Relaxed structures from a DFT study of atomic O adsorbed on amorphous HfO2 with 6.7 OH per nm²

They can include metastable forms and reference structures, such as a clean host or a free molecule. Learned potentials proposed many of the starting structures, and made any amorphous part.

A slab (H14Hf28O64), relaxed in r2SCAN+rVV10 with the first 49 atoms held:
106
Lattice="11.0452 0 0 -0.3012 10.8186 0 0 0 30" pbc="T T F"
H 3.936 6.808 5
O 4.146 7.473 5.655
H 0.503 1.544 6.021
H 2.618 3.776 6.006
O 1.034 0.885 6.479
O 1.971 3.436 6.627
H 6.892 8.544 6.691
O 1.544 9.102 6.869
O 9.528 8.735 7.066
Hf 3.057 7.979 7.209
H 4.377 10.627 7.22
O 2.018 6.307 7.3
O 4.565 9.685 7.311
O 6.901 8.257 7.61
Hf -0.088 9.996 7.559
O 10.165 4.413 7.75
Hf 2.333 1.742 7.914
O 4.261 1.958 7.916
Hf 1.026 4.792 7.981
H 6.879 6.044 7.958
O 9.872 0.572 8.287
O 6.962 5.309 8.578
O 7.571 2.533 8.751
Hf 8.725 8.243 8.782
O 1.72 0.124 8.932
Hf 5.617 9.168 9.042
O 1.548 3.061 9.13
Hf 8.717 4.309 9.109
O 3.958 7.954 9.117
Hf 5.618 2.347 9.356
O 9.403 6.454 9.389
O 10.53 9.066 9.431
O 5.564 0.263 9.567
Hf 8.797 1.012 9.78
O 7.66 9.826 9.836
O 0.983 5.385 9.872
O 5.046 4.194 9.951
O 6.887 7.56 9.973
O 9.74 2.813 10.215
Hf 6.206 5.764 10.69
O 1.466 8.172 10.661
Hf 0.733 10.249 10.7
Hf -0.152 6.857 10.828
Hf 0.517 3.438 10.92
O 7.726 4.499 10.956
O 4.279 2.079 11.061
O 6.846 1.814 11.203
Hf 3.387 7.977 11.179
O 5.192 9.052 11.168
O 10.005 0.142 11.254
O 1.001 1.474 11.346
O 4.17 6.114 11.325
O 2.82 10.211 11.547
Hf 5.175 0.314 11.615
O 10.303 5.038 11.596
O 9.351 8.081 11.735
Hf 7.339 8.7 11.734
Hf 4.029 3.997 11.752
O 2.094 3.898 12.16
O 6.695 6.883 12.459
O 6.691 10.481 12.476
Hf 7.504 3.139 12.605
O 5.77 4.24 12.597
O 0.49 9.854 12.814
O 0.36 6.915 12.92
Hf 10.818 1.059 12.998
O 8.883 1.72 13.196
O -0.059 3.155 13.229
O 2.968 8.142 13.217
O 4.489 0.289 13.512
Hf 10.218 5.175 13.586
Hf 10.015 8.584 13.686
Hf 2.351 10.224 13.729
O 8.271 4.676 13.806
O 7.891 8.772 13.811
H 5.763 4.809 13.933
Hf 7.913 0.165 14.126
O 1.611 1.256 14.06
O 6.635 1.931 14.131
O 3.139 5.258 14.081
Hf 1.86 3.391 14.173
O 3.917 2.933 14.325
Hf 7.347 6.661 14.365
Hf 1.923 6.877 14.44
O 9.607 10.525 14.375
O 9.362 6.825 14.56
O 0.715 5.062 14.831
O 5.849 5.266 14.845
Hf 4.984 1.433 15.117
O 0.356 8.138 15.273
O 1.618 8.9 15.313
O 3.249 10.79 15.698
O 6.27 10.756 15.711
Hf 4.156 4.718 15.854
O 6.57 7.649 15.915
H 6.142 9.834 16.001
O 2.929 6.454 16.239
O 2.339 3.601 16.27
H 6.002 7.161 16.532
H 2.667 10.685 16.454
O 5.054 2.864 16.662
H 1.662 4.159 16.67
H 3.114 6.977 17.023
H 5.429 2.87 17.543
O 4.955 5.592 17.5
H 5.733 5.271 17.958

A slab (H14Hf28O64), relaxed in r2SCAN+rVV10 with the first 49 atoms held:
106
Lattice="11.0452 0 0 -0.3012 10.8186 0 0 0 30" pbc="T T F"
H 3.936 6.808 5
O 4.146 7.473 5.655
H 0.503 1.544 6.021
H 2.618 3.776 6.006
O 1.034 0.885 6.479
O 1.971 3.436 6.627
H 6.892 8.544 6.691
O 1.544 9.102 6.869
O 9.528 8.735 7.066
Hf 3.057 7.979 7.209
H 4.377 10.627 7.22
O 2.018 6.307 7.3
O 4.565 9.685 7.311
O 6.901 8.257 7.61
Hf -0.088 9.996 7.559
O 10.165 4.413 7.75
Hf 2.333 1.742 7.914
O 4.261 1.958 7.916
Hf 1.026 4.792 7.981
H 6.879 6.044 7.958
O 9.872 0.572 8.287
O 6.962 5.309 8.578
O 7.571 2.533 8.751
Hf 8.725 8.243 8.782
O 1.72 0.124 8.932
Hf 5.617 9.168 9.042
O 1.548 3.061 9.13
Hf 8.717 4.309 9.109
O 3.958 7.954 9.117
Hf 5.618 2.347 9.356
O 9.403 6.454 9.389
O 10.53 9.066 9.431
O 5.564 0.263 9.567
Hf 8.797 1.012 9.78
O 7.66 9.826 9.836
O 0.983 5.385 9.872
O 5.046 4.194 9.951
O 6.887 7.56 9.973
O 9.74 2.813 10.215
Hf 6.206 5.764 10.69
O 1.466 8.172 10.661
Hf 0.733 10.249 10.7
Hf -0.152 6.857 10.828
Hf 0.517 3.438 10.92
O 7.726 4.499 10.956
O 4.279 2.079 11.061
O 6.846 1.814 11.203
Hf 3.387 7.977 11.179
O 5.192 9.052 11.168
O 10.004 0.142 11.254
O 1.001 1.474 11.345
O 4.17 6.114 11.325
O 2.819 10.21 11.547
Hf 5.175 0.314 11.615
O 10.303 5.038 11.597
O 9.351 8.08 11.734
Hf 7.339 8.7 11.734
Hf 4.029 3.997 11.753
O 2.095 3.898 12.16
O 6.695 6.883 12.459
O 6.69 10.481 12.476
Hf 7.503 3.14 12.605
O 5.772 4.242 12.596
O 0.49 9.854 12.814
O 0.36 6.915 12.92
Hf 10.818 1.058 12.998
O 8.883 1.72 13.196
O -0.059 3.155 13.228
O 2.968 8.142 13.217
O 4.488 0.289 13.511
Hf 10.217 5.175 13.586
Hf 10.014 8.584 13.686
Hf 2.351 10.222 13.729
O 8.271 4.676 13.805
O 7.891 8.772 13.811
H 5.764 4.809 13.935
Hf 7.913 0.164 14.126
O 1.611 1.255 14.06
O 6.635 1.931 14.131
O 3.14 5.258 14.079
Hf 1.86 3.389 14.172
O 3.917 2.933 14.322
Hf 7.347 6.661 14.365
Hf 1.923 6.876 14.44
O 9.606 10.525 14.375
O 9.362 6.825 14.56
O 0.716 5.061 14.83
O 5.85 5.265 14.848
Hf 4.983 1.431 15.117
O 0.357 8.138 15.271
O 1.621 8.898 15.315
O 3.249 10.788 15.697
O 6.268 10.754 15.71
Hf 4.155 4.716 15.854
O 6.569 7.65 15.915
H 6.14 9.832 15.998
O 2.928 6.45 16.24
O 2.338 3.599 16.268
H 6.001 7.162 16.531
H 2.667 10.683 16.453
O 5.05 2.861 16.662
H 1.66 4.158 16.666
H 3.111 6.971 17.026
H 5.414 2.865 17.548
O 4.953 5.587 17.501
H 5.734 5.266 17.955
